Relaxed point defects in CoPd2 (Immm)

Each is one defect in a periodic cell, named by the atoms that it adds and removes. Nearby atoms may have rearranged, and its site needn't be the most stable one. Unless it was free, the lattice is the bulk crystal's, which may come from another functional.

One interstitial H atom (Co5HPd10, net moment 13.4 μB), relaxed in r2SCAN with the lattice free:
16
Lattice="5.4321 3.771 0 1.3569 5.6581 4.1208 -1.3569 -5.6581 4.1208" pbc="T T T"
Pd 1.369 1.826 1.385
Pd 4.119 1.832 1.385
Pd 0.028 -0.057 2.834
Pd 2.741 -0.067 2.836
Pd 2.747 3.725 2.836
Co 1.376 -1.902 4.16
Co 1.405 1.823 4.16
Co 4.083 1.835 4.16
Co 1.385 5.602 4.161
Co 4.112 5.56 4.161
H 4.101 7.487 4.161
Pd 0.028 -0.057 5.487
Pd 2.741 -0.067 5.485
Pd 2.747 3.725 5.485
Pd 1.369 1.826 6.936
Pd 4.119 1.831 6.936
